Relaxed structures: In0.5Ga0.5Sb/In0.4375Ga0.5625Sb on GaSb(001)

Each layer is strained to the substrate's lattice, and an alloy is one quasirandom cell.

A superlattice of the two layers (Ga26In22Sb48), relaxed in r2SCAN:
96
Lattice="8.6394 0 0 0 8.6394 0 0 0 38.9515" pbc="T T T"
Ga 8.596 4.365 0.71
Ga 4.347 4.349 0.766
Ga 4.363 8.601 0.782
In 8.609 8.614 0.788
Sb 2.14 4.325 2.208
Sb 2.271 0.006 2.349
Sb 6.483 4.414 2.323
Sb 6.38 8.547 2.46
In 2.206 2.214 4.026
In 6.445 2.205 4.036
In 2.194 6.436 4.023
Ga 6.441 6.436 4.014
Sb 8.534 6.474 5.586
Sb 0.009 2.154 5.711
Sb 4.423 6.38 5.705
Sb 4.323 2.276 5.833
Ga 4.369 4.372 7.406
In 8.608 4.358 7.385
In 4.355 8.607 7.392
In 8.593 8.59 7.39
Sb 2.26 4.427 8.968
Sb 6.395 4.325 9.085
Sb 2.152 8.534 9.083
Sb 6.476 0.004 9.197
In 2.187 2.198 10.646
Ga 6.447 2.199 10.668
Ga 2.191 6.44 10.655
Ga 6.454 6.448 10.66
Sb 0.001 6.381 12.145
Sb 8.541 2.274 12.246
Sb 4.324 6.47 12.226
Sb 4.413 2.158 12.328
Ga 4.346 4.348 13.804
Ga 8.595 4.363 13.841
Ga 4.364 8.6 13.797
In 8.61 8.614 13.817
Sb 2.174 4.323 15.294
Sb 2.277 0.004 15.367
Sb 6.444 4.413 15.408
Sb 6.374 8.543 15.481
In 2.244 2.185 17.079
In 6.413 2.177 17.087
In 2.223 6.461 17.076
Ga 6.403 6.458 17.072
Sb 8.533 6.477 18.587
Sb 0.011 2.155 18.708
Sb 4.416 6.468 18.816
Sb 4.327 2.163 18.94
Ga 4.363 4.355 20.405
In 8.605 4.358 20.377
Ga 4.363 8.597 20.414
In 8.606 8.593 20.381
Sb 2.255 4.415 21.959
Sb 2.243 8.531 21.982
Sb 6.39 4.319 22.069
Sb 6.404 8.638 22.094
In 2.197 2.166 23.6
Ga 6.423 2.174 23.613
Ga 2.208 6.458 23.598
Ga 6.44 6.463 23.604
Sb 0.002 6.406 25.071
Sb 8.534 2.248 25.176
Sb 4.325 6.474 25.189
Sb 4.409 2.152 25.296
Ga 4.344 4.348 26.76
Ga 8.593 4.364 26.751
Ga 4.362 8.597 26.766
In 8.606 8.612 26.778
Sb 2.16 4.322 28.231
Sb 2.271 0.002 28.328
Sb 6.454 4.413 28.346
Sb 6.374 8.541 28.443
In 2.238 2.191 30.029
In 6.418 2.184 30.037
In 2.214 6.453 30.025
Ga 6.403 6.451 30.023
Sb 8.529 6.473 31.544
Sb 0.011 2.16 31.666
Sb 4.413 6.46 31.761
Sb 4.327 2.169 31.883
In 8.604 4.36 33.339
In 8.605 8.594 33.332
Ga 4.361 4.354 33.358
Ga 4.363 8.597 33.355
Sb 2.257 4.418 34.916
Sb 2.248 8.532 34.927
Sb 6.386 4.321 35.027
Sb 6.399 8.638 35.039
In 2.203 2.163 36.548
Ga 6.419 2.17 36.564
Ga 2.216 6.466 36.55
Ga 6.436 6.47 36.558
Sb 0.005 6.422 38.012
Sb 8.535 2.236 38.114
Sb 4.327 6.479 38.151
Sb 4.41 2.15 38.254
